Relaxed point defects in KTa2Hf4N9 (C2/m)

Each is one defect in a periodic cell, named by the atoms that it adds and removes. Nearby atoms may have rearranged, and its site needn't be the most stable one. Unless it was free, the lattice is the bulk crystal's, which may come from another functional.

One interstitial He atom (HeHf12K3N27Ta6), relaxed in r2SCAN with the lattice free:
49
Lattice="8.2958 -4.8066 -0.7776 4.1054 -0.8092 8.9978 8.304 -11.2036 18.7971" pbc="T T T"
N 6.755 -4.586 1.696
N 4.103 -3.023 1.94
N 1.359 -1.306 2.186
N 11.191 -7.291 6.138
N 8.514 -5.767 6.383
N 5.661 -4.243 6.671
Ta 10.388 -5.703 6.949
Hf 7.653 -4.086 7.268
Hf 4.892 -2.495 7.528
N 9.717 -7.152 8.66
N 6.96 -5.57 8.941
N 4.187 -3.99 9.191
Hf 11.757 -7.052 9.807
Ta 11.782 -10.239 10.136
Ta 8.986 -5.441 10.131
Hf 9.01 -8.664 10.334
Hf 6.214 -3.867 10.328
Hf 6.257 -7.043 10.593
N 11.004 -8.63 10.944
N 8.261 -6.913 11.191
N 5.36 -5.386 11.479
K 13.155 -11.563 13.311
K 10.358 -6.766 13.303
He 10.374 -9.944 13.58
N 15.416 -11.373 15.389
N 12.563 -9.849 15.679
N 9.797 -8.09 15.924
Hf 14.555 -9.693 16.274
Hf 14.589 -12.899 16.541
Hf 11.793 -8.1 16.535
Ta 11.791 -11.3 16.742
Ta 8.994 -6.503 16.733
Hf 9.055 -9.683 17.063
N 13.861 -11.177 17.946
N 13.884 -14.394 18.205
N 11.088 -9.596 18.198
N 8.323 -7.952 18.444
N 11.12 -12.75 18.451
N 8.362 -11.167 18.733
Hf 15.912 -14.27 19.342
Hf 13.158 -12.65 19.596
Ta 10.388 -11.039 19.922
N 15.162 -12.519 20.196
N 12.263 -10.993 20.483
N 9.61 -9.43 20.73
K 11.76 -12.364 23.095
N 19.465 -15.456 24.683
N 16.699 -13.697 24.927
N 14.022 -12.172 25.176
